Relaxed structures from a DFT study of OH on Te's site in free-standing monolayer 2H-MoTe2

They can include metastable forms and reference structures, such as a clean host or a free molecule. Learned potentials proposed many of the starting structures, and made any amorphous part.

A slab (HMo36OTe71, charge +2, net moment 1 μB), relaxed in r2SCAN+rVV10:
109
Lattice="21.2375 0 0 -10.6187 18.3922 0 0 0 20" pbc="T T F"
Te -0.002 2.042 8.015
Te 3.53 2.066 8.221
Te 17.704 2.065 8.22
Te -1.788 5.094 8.226
Te 1.786 5.093 8.226
Te -0.001 8.17 8.249
Te -8.87 17.364 8.223
Te 8.868 17.364 8.222
Te 10.617 2.047 8.293
Te 7.074 2.053 8.281
Te 14.161 2.053 8.279
Te 5.315 5.111 8.267
Te 8.848 5.114 8.292
Te 12.386 5.113 8.292
Te 15.919 5.111 8.269
Te -3.544 8.167 8.279
Te 3.542 8.167 8.28
Te 7.083 8.173 8.294
Te 10.618 8.172 8.299
Te 14.152 8.174 8.294
Te -5.317 11.235 8.29
Te -1.775 11.236 8.284
Te 1.774 11.235 8.283
Te 5.314 11.235 8.29
Te 8.848 11.236 8.293
Te 12.388 11.236 8.294
Te -7.09 14.303 8.274
Te -3.544 14.305 8.285
Te -0.001 14.303 8.284
Te 3.542 14.305 8.284
Te 7.089 14.303 8.274
Te 10.618 14.294 8.272
Te -5.314 17.369 8.256
Te -1.773 17.376 8.279
Te 1.771 17.375 8.28
Te 5.311 17.369 8.258
Mo 3.503 0.027 10.014
Mo 17.735 0.026 10.014
Mo -0.002 0.115 9.952
Mo -1.668 3.004 9.953
Mo 1.664 3.003 9.954
Mo 0 6.092 10.015
Mo 7.06 0.004 10.068
Mo 14.174 0.007 10.068
Mo 5.271 3.068 10.06
Mo 8.841 3.072 10.086
Mo 12.394 3.071 10.086
Mo 15.963 3.066 10.06
Mo 3.532 6.101 10.06
Mo 7.068 6.124 10.087
Mo 10.618 6.127 10.096
Mo 14.165 6.125 10.087
Mo 17.704 6.102 10.06
Mo -1.76 9.174 10.068
Mo 1.758 9.175 10.068
Mo 5.307 9.186 10.086
Mo 8.85 9.197 10.096
Mo 12.385 9.196 10.096
Mo 15.93 9.185 10.086
Mo -7.084 12.273 10.086
Mo -3.548 12.258 10.082
Mo 0.001 12.252 10.079
Mo 3.545 12.259 10.082
Mo 7.082 12.271 10.086
Mo 10.617 12.263 10.087
Mo -5.331 15.334 10.068
Mo -1.771 15.336 10.078
Mo 1.77 15.334 10.078
Mo 5.329 15.332 10.068
Mo 8.865 15.353 10.06
Mo 12.371 15.351 10.06
Mo -0.001 18.388 10.082
O -0.003 2.04 11.019
Te 3.432 2.053 11.81
Te 17.802 2.052 11.81
Te -1.728 5.016 11.804
Te 1.726 5.015 11.805
Te -5.359 17.396 11.844
Te 5.357 17.396 11.843
Te -8.909 17.456 11.805
Te 8.906 17.456 11.806
Te 7.045 2.047 11.864
Te 10.617 2.042 11.879
Te 14.19 2.048 11.865
Te 5.287 5.095 11.875
Te 8.839 5.106 11.89
Te 12.395 5.106 11.89
Te 15.947 5.095 11.873
Te -3.524 8.145 11.867
Te -0.001 8.118 11.851
Te 3.523 8.145 11.865
Te 7.073 8.169 11.888
Te 10.617 8.172 11.896
Te 14.163 8.169 11.888
Te -5.312 11.237 11.882
Te -1.771 11.222 11.87
Te 1.77 11.222 11.871
Te 5.31 11.238 11.882
Te 8.847 11.248 11.89
Te 12.389 11.248 11.889
Te -7.1 14.332 11.871
Te -3.553 14.315 11.868
Te -0.001 14.303 11.873
Te 3.551 14.315 11.869
Te 7.099 14.332 11.87
Te 10.617 14.326 11.869
Te -1.786 17.379 11.874
Te 1.785 17.378 11.874
H -0.004 2.04 11.985

A slab (HMo36OTe71, charge +1), relaxed in r2SCAN+rVV10:
109
Lattice="21.2375 0 0 -10.6187 18.3922 0 0 0 20" pbc="T T F"
Te -0.001 2.044 8.017
Te 3.535 2.066 8.225
Te 17.702 2.066 8.225
Te -1.787 5.094 8.226
Te 1.786 5.094 8.226
Te -8.87 17.364 8.225
Te 8.87 17.364 8.224
Te 7.076 2.053 8.28
Te 10.618 2.051 8.292
Te 14.16 2.054 8.279
Te 5.318 5.115 8.272
Te 8.852 5.114 8.295
Te 12.385 5.114 8.296
Te 15.919 5.115 8.272
Te -3.547 8.167 8.281
Te 0 8.172 8.257
Te 3.546 8.167 8.28
Te 7.085 8.175 8.296
Te 10.619 8.175 8.301
Te 14.153 8.175 8.296
Te -5.316 11.236 8.293
Te -1.774 11.236 8.284
Te 1.773 11.236 8.284
Te 5.316 11.236 8.292
Te 8.852 11.235 8.295
Te 12.386 11.235 8.296
Te -7.089 14.303 8.28
Te -3.545 14.303 8.284
Te 0 14.305 8.285
Te 3.544 14.303 8.283
Te 7.089 14.303 8.279
Te 10.619 14.295 8.272
Te -5.311 17.371 8.256
Te -1.771 17.375 8.283
Te 1.771 17.375 8.283
Te 5.31 17.371 8.255
Mo 3.502 0.023 10.014
Mo 17.735 0.021 10.014
Mo -0.001 0.118 9.953
Mo -1.668 3.006 9.953
Mo 1.667 3.006 9.954
Mo -0.001 6.087 10.015
Mo 7.061 0.008 10.067
Mo 10.618 0.005 10.081
Mo 14.177 0.008 10.067
Mo 5.277 3.071 10.06
Mo 8.84 3.07 10.086
Mo 12.397 3.069 10.086
Mo 15.959 3.071 10.06
Mo 3.528 6.101 10.06
Mo 7.074 6.128 10.088
Mo 10.618 6.132 10.097
Mo 14.164 6.128 10.088
Mo 17.709 6.101 10.061
Mo -1.767 9.176 10.068
Mo 1.768 9.175 10.068
Mo 5.308 9.187 10.086
Mo 8.85 9.196 10.097
Mo 12.388 9.196 10.097
Mo 15.929 9.187 10.087
Mo -3.544 12.259 10.082
Mo 0 12.255 10.077
Mo 3.544 12.259 10.081
Mo 7.087 12.267 10.086
Mo 10.619 12.268 10.088
Mo 14.151 12.268 10.087
Mo -5.326 15.339 10.068
Mo -1.775 15.33 10.077
Mo 1.775 15.33 10.076
Mo 5.325 15.339 10.066
Mo 8.869 15.352 10.059
Mo 12.369 15.352 10.06
O -0.001 2.044 11.017
Te 3.437 2.052 11.805
Te 17.8 2.052 11.804
Te -1.726 5.015 11.805
Te 1.726 5.016 11.805
Te 0 8.12 11.844
Te -5.356 17.397 11.843
Te 5.355 17.397 11.842
Te -8.908 17.455 11.804
Te 8.907 17.455 11.804
Te 7.047 2.046 11.864
Te 10.618 2.045 11.878
Te 14.19 2.047 11.864
Te 5.291 5.098 11.87
Te 8.842 5.106 11.888
Te 12.394 5.106 11.888
Te 15.946 5.098 11.87
Te -3.526 8.145 11.865
Te 3.526 8.145 11.865
Te 7.073 8.171 11.887
Te 10.619 8.175 11.895
Te 14.164 8.17 11.888
Te -5.311 11.239 11.879
Te -1.769 11.224 11.868
Te 1.769 11.224 11.867
Te 5.311 11.239 11.878
Te 8.85 11.247 11.888
Te 12.388 11.247 11.888
Te -7.098 14.332 11.865
Te -3.553 14.314 11.867
Te 0 14.305 11.869
Te 3.553 14.314 11.867
Te 7.098 14.332 11.863
Te 10.619 14.328 11.869
Te -1.784 17.378 11.867
Te 1.784 17.378 11.866
H -0.002 2.043 11.983

A slab (HMo36OTe71, charge +1), relaxed in r2SCAN+rVV10:
109
Lattice="21.2375 0 0 -10.6187 18.3922 0 0 0 20" pbc="T T F"
Te 0 2.028 7.983
Te 3.516 2.071 8.333
Te 17.722 2.072 8.334
Te -1.823 5.1 8.302
Te 1.824 5.101 8.301
Te -8.873 17.369 8.327
Te 8.875 17.369 8.328
Te 7.072 2.052 8.395
Te 10.62 2.051 8.413
Te 14.167 2.052 8.396
Te 5.333 5.117 8.375
Te 8.856 5.114 8.415
Te 12.383 5.114 8.416
Te 15.906 5.117 8.377
Te -3.552 8.173 8.39
Te 0.001 8.153 8.362
Te 3.553 8.173 8.389
Te 7.089 8.178 8.415
Te 10.62 8.176 8.422
Te 14.15 8.178 8.416
Te -5.318 11.238 8.409
Te -1.772 11.229 8.403
Te 1.773 11.229 8.403
Te 5.319 11.238 8.408
Te 8.852 11.237 8.414
Te 12.387 11.236 8.414
Te -7.088 14.305 8.391
Te -3.544 14.302 8.403
Te 0.001 14.301 8.402
Te 3.545 14.302 8.402
Te 7.089 14.305 8.391
Te 10.62 14.291 8.372
Te -5.313 17.373 8.362
Te -1.771 17.374 8.402
Te 1.773 17.374 8.403
Te 5.315 17.374 8.362
Mo 0.001 0.203 10.032
Mo -1.577 2.971 10.04
Mo 1.579 2.971 10.039
H 0.001 4.105 9.955
Mo 3.499 0.024 10.118
Mo 17.74 0.024 10.118
Mo 0.001 6.061 10.114
Mo 7.052 0.006 10.181
Mo 10.619 0.005 10.199
Mo 14.187 0.006 10.181
Mo 5.266 3.083 10.163
Mo 8.837 3.069 10.204
Mo 12.402 3.068 10.204
Mo 15.972 3.083 10.164
Mo 3.541 6.1 10.162
Mo 7.075 6.128 10.203
Mo 10.619 6.134 10.218
Mo 14.164 6.129 10.204
Mo 17.698 6.1 10.163
Mo -1.763 9.156 10.18
Mo 1.764 9.157 10.179
Mo 5.308 9.189 10.203
Mo 8.852 9.199 10.217
Mo 12.387 9.198 10.217
Mo 15.93 9.188 10.204
Mo 0.001 12.25 10.194
Mo -7.086 12.271 10.202
Mo -3.545 12.253 10.198
Mo 3.547 12.253 10.198
Mo 7.087 12.271 10.202
Mo 10.62 12.275 10.201
Mo -5.329 15.346 10.18
Mo -1.773 15.326 10.195
Mo 1.774 15.326 10.195
Mo 5.33 15.346 10.179
Mo 8.88 15.352 10.16
Mo 12.359 15.352 10.16
O 0.001 2.016 10.994
Te 3.393 2.06 11.901
Te 17.845 2.06 11.901
Te -1.745 4.998 11.925
Te 1.747 4.998 11.925
Te -8.934 17.48 11.898
Te 8.936 17.48 11.898
Te 7.029 2.048 11.974
Te 10.619 2.045 11.995
Te 14.21 2.047 11.975
Te 5.29 5.095 11.982
Te 8.841 5.105 12.007
Te 12.397 5.105 12.007
Te 15.949 5.095 11.984
Te -3.526 8.136 11.978
Te 0.001 8.09 11.953
Te 3.527 8.136 11.977
Te 7.074 8.171 12.005
Te 10.619 8.177 12.017
Te 14.165 8.171 12.006
Te -5.313 11.241 11.997
Te -1.767 11.211 11.979
Te 1.769 11.211 11.979
Te 5.315 11.241 11.996
Te 8.852 11.255 12.004
Te 12.387 11.255 12.004
Te -7.108 14.346 11.974
Te -3.558 14.314 11.98
Te 0.001 14.301 11.988
Te 3.559 14.314 11.98
Te 7.109 14.345 11.973
Te 10.619 14.34 11.981
Te -5.369 17.404 11.956
Te -1.789 17.378 11.982
Te 1.79 17.378 11.982
Te 5.37 17.404 11.956

A slab (HMo36OTe71, net moment 1 μB), relaxed in r2SCAN+rVV10:
109
Lattice="21.2375 0 0 -10.6187 18.3922 0 0 0 20" pbc="T T F"
Te 0.083 1.997 7.961
Te 3.571 2.051 8.217
Te 1.785 5.08 8.22
Te -0.006 8.16 8.246
Te -8.839 17.341 8.217
Te -5.289 17.36 8.249
Te 5.32 17.385 8.246
Te 8.883 17.374 8.219
Te 7.091 2.044 8.278
Te 10.617 2.045 8.288
Te 14.145 2.054 8.262
Te 17.716 2.112 8.272
Te -1.818 5.062 8.271
Te 5.323 5.106 8.267
Te 8.852 5.11 8.298
Te 12.38 5.11 8.305
Te 15.895 5.129 8.258
Te -3.554 8.182 8.263
Te 3.543 8.158 8.283
Te 7.085 8.172 8.297
Te 10.62 8.175 8.301
Te 14.154 8.183 8.305
Te -5.31 11.242 8.288
Te -1.769 11.23 8.289
Te 1.777 11.231 8.281
Te 5.319 11.236 8.288
Te 8.855 11.237 8.297
Te 12.391 11.238 8.298
Te -7.072 14.296 8.277
Te -3.531 14.299 8.281
Te 0.008 14.301 8.279
Te 3.551 14.305 8.28
Te 7.096 14.312 8.283
Te 10.629 14.296 8.267
Te -1.76 17.368 8.281
Te 1.78 17.376 8.289
Mo 0.046 0.111 9.94
Mo -1.502 2.913 9.931
Mo 1.699 2.972 9.94
Mo 3.531 0.006 10.007
Mo 17.74 0.01 10.006
Mo 0.013 6.092 10.006
Mo 10.619 0.004 10.079
Mo 14.189 0.018 10.064
Mo 12.386 3.049 10.086
Mo 5.299 3.063 10.057
Mo 8.845 3.061 10.086
Mo 15.874 3.112 10.058
Mo 3.532 6.083 10.054
Mo 7.071 6.122 10.086
Mo 10.611 6.135 10.098
Mo 14.155 6.133 10.09
Mo 17.632 6.155 10.058
Mo -5.295 9.208 10.086
Mo -1.769 9.162 10.064
Mo 1.758 9.171 10.062
Mo 5.308 9.187 10.082
Mo 8.852 9.196 10.095
Mo 12.382 9.202 10.097
Mo -7.076 12.268 10.086
Mo -3.542 12.261 10.079
Mo 0.009 12.257 10.073
Mo 3.549 12.257 10.076
Mo 7.087 12.269 10.082
Mo 10.623 12.274 10.086
Mo -8.851 15.338 10.057
Mo -5.31 15.335 10.065
Mo -1.762 15.324 10.074
Mo 1.779 15.323 10.073
Mo 5.326 15.352 10.061
Mo 8.888 15.36 10.053
Mo -3.546 18.39 10.065
O 0.102 1.987 11.072
Te 17.818 2.09 11.748
Te -1.749 4.984 11.749
Te 3.463 2.038 11.798
Te 1.722 4.995 11.791
Te -0.004 8.105 11.84
Te -8.881 17.441 11.798
Te -5.338 17.388 11.842
Te 5.369 17.41 11.84
Te 8.924 17.471 11.791
Te 7.059 2.037 11.863
Te 10.617 2.037 11.883
Te 14.177 2.044 11.879
Te 5.291 5.09 11.868
Te 8.841 5.102 11.885
Te 12.388 5.101 11.88
Te 15.925 5.112 11.884
Te 3.521 8.135 11.851
Te -3.53 8.159 11.879
Te 7.072 8.169 11.882
Te 10.618 8.176 11.895
Te 14.166 8.18 11.88
Te -5.304 11.246 11.883
Te -1.762 11.217 11.856
Te 1.773 11.218 11.86
Te 5.313 11.239 11.874
Te 8.851 11.251 11.882
Te 12.391 11.252 11.885
Te -7.082 14.327 11.863
Te -3.54 14.31 11.865
Te 0.01 14.301 11.868
Te 3.561 14.315 11.86
Te 7.105 14.343 11.851
Te 10.627 14.332 11.868
Te -1.774 17.369 11.865
Te 1.795 17.377 11.856
H 0.13 1.972 12.039

A slab (HMo36OTe71, net moment 1 μB), relaxed in r2SCAN+rVV10:
109
Lattice="21.2375 0 0 -10.6187 18.3922 0 0 0 20" pbc="T T F"
Te -0.002 2.089 8.046
Te 17.656 2.042 8.215
Te 3.572 2.052 8.226
Te 1.787 5.101 8.25
Te -8.87 17.381 8.242
Te 8.866 17.38 8.245
Te 7.093 2.046 8.29
Te 10.618 2.044 8.303
Te 14.144 2.045 8.294
Te -1.775 5.093 8.262
Te 5.328 5.109 8.286
Te 8.856 5.112 8.313
Te 12.384 5.112 8.31
Te 15.915 5.108 8.285
Te -3.543 8.164 8.299
Te 0.002 8.187 8.261
Te 3.544 8.165 8.307
Te 7.085 8.176 8.314
Te 10.62 8.178 8.319
Te 14.155 8.175 8.316
Te -5.315 11.238 8.31
Te -1.773 11.239 8.303
Te 1.774 11.24 8.3
Te 5.316 11.239 8.311
Te 8.853 11.241 8.316
Te 12.386 11.241 8.313
Te -7.088 14.309 8.299
Te -3.541 14.301 8.297
Te -0.001 14.303 8.3
Te 3.539 14.3 8.299
Te 7.088 14.309 8.298
Te 10.619 14.307 8.292
Te -5.302 17.366 8.273
Te -1.767 17.368 8.298
Te 1.765 17.367 8.297
Te 5.298 17.361 8.271
Mo 3.518 0.016 10.03
Mo 17.71 0.015 10.031
Mo 0.002 0.13 9.966
Mo 1.756 2.999 9.969
Mo 19.462 2.97 9.966
Mo 0.018 6.138 10.035
Mo 7.071 0.003 10.081
Mo 10.619 0 10.095
Mo 14.164 -0.002 10.081
Mo 5.306 3.059 10.072
Mo 8.85 3.062 10.1
Mo 12.385 3.066 10.099
Mo 15.94 3.056 10.07
Mo 3.548 6.093 10.077
Mo 7.079 6.126 10.102
Mo 10.622 6.134 10.111
Mo 14.16 6.121 10.101
Mo 17.692 6.101 10.075
Mo -5.306 9.191 10.102
Mo -1.759 9.18 10.083
Mo 1.755 9.189 10.084
Mo 5.312 9.192 10.103
Mo 8.851 9.199 10.113
Mo 12.388 9.2 10.113
Mo -3.544 12.263 10.097
Mo 0.002 12.26 10.094
Mo 3.542 12.26 10.098
Mo 7.087 12.273 10.103
Mo 10.621 12.276 10.104
Mo 14.15 12.271 10.102
Mo -5.315 15.335 10.083
Mo -1.774 15.325 10.092
Mo 1.771 15.326 10.093
Mo 5.314 15.334 10.083
Mo -8.866 15.365 10.075
Mo 8.866 15.363 10.075
O 0.001 2.08 10.989
Te 3.478 2.042 11.833
Te 17.75 2.033 11.844
Te -1.728 5.008 11.796
Te 1.735 5.019 11.814
Te -8.907 17.472 11.819
Te 8.904 17.473 11.816
Te 7.063 2.04 11.88
Te 10.619 2.039 11.895
Te 14.175 2.04 11.875
Te 5.301 5.089 11.883
Te 8.847 5.104 11.898
Te 12.394 5.104 11.901
Te 15.943 5.088 11.88
Te -3.523 8.142 11.876
Te 0.001 8.139 11.873
Te 3.525 8.143 11.871
Te 7.075 8.17 11.901
Te 10.62 8.176 11.909
Te 14.166 8.168 11.897
Te -5.311 11.241 11.893
Te -1.769 11.226 11.881
Te 1.769 11.228 11.885
Te 5.312 11.241 11.894
Te 8.851 11.252 11.901
Te 12.388 11.252 11.902
Te -7.097 14.339 11.876
Te -3.55 14.312 11.885
Te -0.001 14.304 11.887
Te 3.547 14.311 11.884
Te 7.097 14.339 11.878
Te 10.619 14.34 11.882
Te -5.345 17.392 11.856
Te -1.78 17.372 11.881
Te 1.778 17.372 11.883
Te 5.34 17.387 11.858
H 0.002 2.075 11.954

A slab (HMo36OTe71, net moment 1 μB), relaxed in r2SCAN+rVV10:
109
Lattice="21.2375 0 0 -10.6187 18.3922 0 0 0 20" pbc="T T F"
Te -0.072 1.99 7.975
Te 17.675 2.049 8.331
Te -1.834 5.086 8.31
Te 8.839 17.341 8.334
Te -8.889 17.38 8.341
Te 7.099 2.05 8.39
Te 10.628 2.04 8.417
Te 14.153 2.039 8.404
Te 3.517 2.118 8.4
Te 1.855 5.084 8.357
Te 5.358 5.129 8.383
Te 8.865 5.106 8.434
Te 12.384 5.108 8.427
Te 15.901 5.108 8.388
Te 0.004 8.135 8.373
Te -3.551 8.166 8.402
Te 3.559 8.185 8.386
Te 7.088 8.183 8.435
Te 10.619 8.177 8.43
Te 14.15 8.177 8.426
Te -5.321 11.239 8.418
Te -1.776 11.221 8.413
Te 1.767 11.22 8.419
Te 5.313 11.241 8.415
Te 8.848 11.24 8.426
Te 12.385 11.241 8.426
Te -7.094 14.316 8.409
Te -3.552 14.303 8.413
Te -0.008 14.294 8.409
Te 3.532 14.294 8.412
Te 7.072 14.296 8.4
Te 10.611 14.295 8.385
Te -5.324 17.389 8.374
Te -1.78 17.372 8.422
Te 1.762 17.362 8.411
Te 5.292 17.358 8.37
Mo -0.056 0.174 10.04
Mo -1.644 2.933 10.043
Mo 1.445 2.907 10.04
H -0.083 4.079 9.966
Mo 3.489 0.015 10.131
Mo 17.71 0.008 10.126
Mo -0.01 6.052 10.122
Mo 7.046 0.017 10.194
Mo 10.623 0.001 10.21
Mo 8.86 3.046 10.216
Mo 5.371 3.115 10.186
Mo 12.401 3.058 10.214
Mo 15.951 3.068 10.175
Mo 7.09 6.13 10.218
Mo 10.628 6.136 10.227
Mo 14.164 6.125 10.212
Mo 17.691 6.091 10.172
Mo 3.618 6.157 10.181
Mo 1.768 9.145 10.19
Mo -5.307 9.189 10.212
Mo -1.761 9.15 10.188
Mo 5.295 9.207 10.214
Mo 8.858 9.204 10.226
Mo 12.386 9.199 10.225
Mo -0.008 12.247 10.203
Mo -7.087 12.274 10.212
Mo -3.55 12.252 10.207
Mo 3.543 12.252 10.208
Mo 7.076 12.272 10.213
Mo 10.616 12.28 10.211
Mo -1.777 15.317 10.205
Mo 1.763 15.317 10.204
Mo 5.314 15.336 10.19
Mo 8.857 15.335 10.173
Mo -5.328 15.356 10.191
Mo 12.344 15.36 10.172
Mo 3.553 18.385 10.191
O -0.112 1.963 11.027
Te 17.805 2.039 11.918
Te 3.396 2.106 11.857
Te -1.756 4.977 11.929
Te 1.776 4.982 11.885
Te -8.955 17.495 11.905
Te 8.9 17.458 11.912
Te 7.064 2.043 12.009
Te 10.63 2.034 12.012
Te 14.197 2.035 11.987
Te 5.319 5.111 12.012
Te 8.856 5.098 12.01
Te 12.399 5.101 12.013
Te 15.943 5.087 11.99
Te -3.525 8.13 11.983
Te 0.002 8.07 11.959
Te 3.533 8.156 12.007
Te 7.075 8.18 12.007
Te 10.621 8.178 12.025
Te 14.164 8.17 12.011
Te -5.316 11.241 12.005
Te -1.772 11.203 11.987
Te 1.762 11.203 11.983
Te 5.308 11.246 12.011
Te 8.849 11.257 12.011
Te 12.385 11.257 12.01
Te -3.564 14.314 11.99
Te -0.008 14.293 11.999
Te 3.545 14.307 11.991
Te 7.092 14.336 11.988
Te 10.61 14.341 11.991
Te -7.114 14.355 11.978
Te -5.379 17.417 11.968
Te -1.795 17.374 11.984
Te 1.78 17.366 11.993
Te 5.35 17.39 11.967

A slab (HMo36OTe71, net moment 3 μB), relaxed in r2SCAN+rVV10:
109
Lattice="21.2375 0 0 -10.6187 18.3922 0 0 0 20" pbc="T T F"
Te -0.072 1.986 7.94
Te 7.151 2.004 8.302
Te 17.673 2.054 8.3
Te -1.837 5.094 8.279
Te 3.547 8.258 8.298
Te 8.837 17.338 8.3
Te -8.886 17.371 8.306
Te 5.292 17.361 8.342
Te 10.631 2.042 8.408
Te 14.154 2.042 8.373
Te 3.529 2.104 8.395
Te 1.856 5.095 8.358
Te 8.84 5.097 8.409
Te 12.374 5.109 8.398
Te 15.895 5.113 8.365
Te -3.555 8.168 8.379
Te 0.006 8.151 8.362
Te 7.066 8.173 8.408
Te 10.601 8.167 8.42
Te 14.14 8.175 8.401
Te -5.327 11.235 8.397
Te -1.782 11.226 8.386
Te 1.759 11.244 8.391
Te 8.843 11.234 8.397
Te 12.378 11.234 8.399
Te 5.314 11.25 8.404
Te -7.096 14.31 8.384
Te -3.551 14.296 8.385
Te -0.005 14.298 8.384
Te 3.533 14.302 8.38
Te 7.072 14.299 8.367
Te 10.608 14.288 8.361
Te -5.312 17.38 8.361
Te -1.766 17.355 8.395
Te 1.767 17.364 8.38
Te 5.284 5.087 8.463
H -0.093 4.073 9.939
Mo -0.056 0.16 10.007
Mo -1.65 2.94 10.013
Mo 1.413 2.877 10.025
Mo 17.713 0.011 10.093
Mo 15.949 3.066 10.146
Mo -0.029 6.062 10.101
Mo 17.69 6.092 10.146
Mo 8.852 15.338 10.143
Mo 12.342 15.358 10.145
Mo -7.135 18.384 10.108
Mo 7.079 0.018 10.172
Mo 5.482 2.93 10.173
Mo 8.834 3.036 10.195
Mo 12.413 3.067 10.189
Mo 7.097 6.142 10.201
Mo 10.613 6.112 10.205
Mo 14.15 6.125 10.188
Mo 3.518 6.353 10.171
Mo -1.769 9.163 10.166
Mo 1.787 9.179 10.169
Mo 5.277 9.199 10.193
Mo 8.828 9.206 10.204
Mo 12.38 9.197 10.202
Mo 15.922 9.183 10.188
Mo -3.552 12.251 10.183
Mo -0.016 12.256 10.179
Mo 3.533 12.27 10.183
Mo 7.088 12.283 10.187
Mo 10.609 12.268 10.186
Mo 14.14 12.27 10.188
Mo -5.323 15.341 10.167
Mo -1.776 15.307 10.18
Mo 1.77 15.324 10.178
Mo 5.315 15.337 10.161
Mo 0.011 18.379 10.185
Mo 3.552 18.39 10.163
O -0.127 1.948 11.004
Te 3.412 2.094 11.818
Te 1.781 4.998 11.844
Te 17.805 2.04 11.888
Te -1.762 4.98 11.908
Te 5.254 5.072 11.901
Te 0.004 8.09 11.927
Te -5.366 17.406 11.935
Te 5.352 17.394 11.935
Te -8.96 17.485 11.883
Te 8.898 17.458 11.882
Te 10.637 2.034 11.975
Te 14.201 2.036 11.963
Te 8.835 5.088 11.996
Te 12.392 5.1 11.995
Te 15.938 5.088 11.96
Te -3.53 8.13 11.958
Te 7.055 8.175 11.995
Te 10.604 8.17 11.991
Te 14.155 8.167 11.989
Te -5.323 11.238 11.978
Te -1.777 11.21 11.966
Te 1.754 11.232 11.964
Te 5.311 11.26 11.975
Te 8.843 11.255 11.992
Te 12.377 11.252 11.989
Te -3.563 14.306 11.969
Te -0.003 14.298 11.975
Te 3.548 14.318 11.969
Te 7.092 14.343 11.964
Te 10.606 14.337 11.96
Te -7.118 14.35 11.953
Te -1.779 17.355 11.964
Te 1.788 17.368 11.971
Te 7.124 1.99 12.06
Te 3.522 8.242 12.059

A slab (HMo36OTe71, net moment 1 μB), relaxed in r2SCAN+rVV10:
109
Lattice="21.2375 0 0 -10.6187 18.3922 0 0 0 20" pbc="T T F"
Te -0.008 1.923 7.965
Te 3.492 2.05 8.315
Te 17.73 2.05 8.316
Te -0.008 8.285 8.275
Te -8.86 17.311 8.303
Te 8.844 17.311 8.303
Te 7.046 2.051 8.394
Te 10.611 2.053 8.402
Te 14.176 2.051 8.393
Te -1.746 5.084 8.37
Te 1.731 5.085 8.371
Te 5.284 5.104 8.366
Te 8.835 5.103 8.404
Te 12.387 5.103 8.404
Te 15.937 5.104 8.366
Te -3.527 8.174 8.389
Te 3.512 8.174 8.388
Te 7.059 8.158 8.411
Te 10.611 8.154 8.407
Te 14.163 8.158 8.41
Te -5.315 11.229 8.393
Te 5.3 11.229 8.393
Te 8.838 11.21 8.401
Te 12.384 11.21 8.402
Te -1.785 11.271 8.397
Te 1.769 11.271 8.397
Te -7.086 14.278 8.379
Te -3.55 14.315 8.389
Te -0.008 14.329 8.387
Te 3.535 14.315 8.389
Te 7.07 14.278 8.379
Te 10.611 14.256 8.359
Te -5.322 17.365 8.35
Te -1.782 17.385 8.393
Te 1.766 17.385 8.393
Te 5.306 17.365 8.35
H -0.006 3.853 9.941
Mo -0.008 0.09 10.003
Mo -1.551 2.847 10.039
Mo 1.536 2.847 10.038
Mo 3.489 0 10.105
Mo 17.733 -0.001 10.105
Mo -0.009 6.359 10.124
Mo 8.864 15.311 10.146
Mo 12.358 15.311 10.146
Mo 7.037 0 10.172
Mo 10.611 0.012 10.19
Mo 14.184 0.001 10.172
Mo 5.226 3.068 10.157
Mo 8.824 3.063 10.194
Mo 12.398 3.063 10.193
Mo 15.995 3.068 10.156
Mo 3.525 6.107 10.155
Mo 7.046 6.101 10.192
Mo 10.611 6.116 10.204
Mo 14.176 6.102 10.192
Mo 17.698 6.106 10.155
Mo -5.295 9.189 10.191
Mo -1.743 9.207 10.172
Mo 1.728 9.206 10.172
Mo 5.279 9.19 10.191
Mo 8.84 9.173 10.202
Mo 12.383 9.173 10.202
Mo 7.071 12.247 10.189
Mo 10.611 12.243 10.186
Mo 14.151 12.248 10.189
Mo -3.564 12.276 10.187
Mo -0.008 12.295 10.185
Mo 3.549 12.277 10.187
Mo -5.336 15.34 10.168
Mo -1.781 15.341 10.185
Mo 1.765 15.341 10.185
Mo 5.32 15.34 10.168
O -0.009 1.87 11.002
Te 3.366 2.032 11.909
Te 17.856 2.032 11.908
Te -1.684 4.988 11.855
Te 1.669 4.989 11.854
Te -8.934 17.428 11.883
Te -5.381 17.394 11.946
Te 5.365 17.394 11.946
Te 8.918 17.428 11.883
Te 7.005 2.047 11.959
Te 10.611 2.048 11.985
Te 14.217 2.047 11.959
Te 5.246 5.084 11.975
Te 8.823 5.097 11.993
Te 12.399 5.097 11.992
Te 15.976 5.084 11.975
Te -3.506 8.141 11.96
Te 3.49 8.141 11.961
Te -0.008 8.231 12.035
Te 7.047 8.153 11.983
Te 10.611 8.156 12
Te 14.175 8.152 11.983
Te -5.314 11.233 11.988
Te 5.298 11.233 11.988
Te 8.839 11.227 11.987
Te 12.382 11.227 11.986
Te -1.782 11.256 11.968
Te 1.766 11.256 11.967
Te -7.109 14.319 11.96
Te -3.566 14.328 11.972
Te -0.008 14.329 11.984
Te 3.55 14.328 11.973
Te 7.093 14.319 11.96
Te 10.611 14.303 11.964
Te -1.799 17.389 11.973
Te 1.783 17.388 11.972
